Relaxed crystal structures

GaAl2(PO4)3 (C2), relaxed in r2SCAN:
{"group": "C2", "cell": {"a": 8.539, "b": 4.942, "c": 10.993, "beta": 90.58}, "sites": [["Ga", "2a", 0, 0.0021, 0], ["Al", "4c", 0.2304, 0.6976, 0.3329], ["P", "2b", 0, 0.0005, 0.5], ["P", "4c", 0.2292, 0.6994, 0.8322], ["O", "4c", 0.06, 0.8204, 0.3974], ["O", "4c", 0.0674, 0.7994, 0.8721], ["O", "4c", 0.1304, 0.1819, 0.55], ["O", "4c", 0.1589, 0.212, 0.0578], ["O", "4c", 0.2068, 0.3771, 0.2699], ["O", "4c", 0.2108, 0.4106, 0.7849]]}

MgAl10O16 (P2/m), relaxed in r2SCAN:
{"group": "P2/m", "cell": {"a": 5.589, "b": 5.627, "c": 7.906, "beta": 91.07}, "sites": [["Mg", "1a", 0, 0, 0], ["Al", "1d", 0.5, 0, 0], ["Al", "1f", 0, 0.5, 0.5], ["Al", "2m", 0.2317, 0, 0.6173], ["Al", "2n", 0.2583, 0.5, 0.8787], ["Al", "4o", 0.2654, 0.255, 0.262], ["O", "2m", 0.028, 0, 0.2496], ["O", "2m", 0.4968, 0, 0.2454], ["O", "2n", 0.0148, 0.5, 0.2521], ["O", "2n", 0.4812, 0.5, 0.2405], ["O", "4o", 0.2318, 0.2561, 0.4911], ["O", "4o", 0.2623, 0.2388, 0.0103]]}
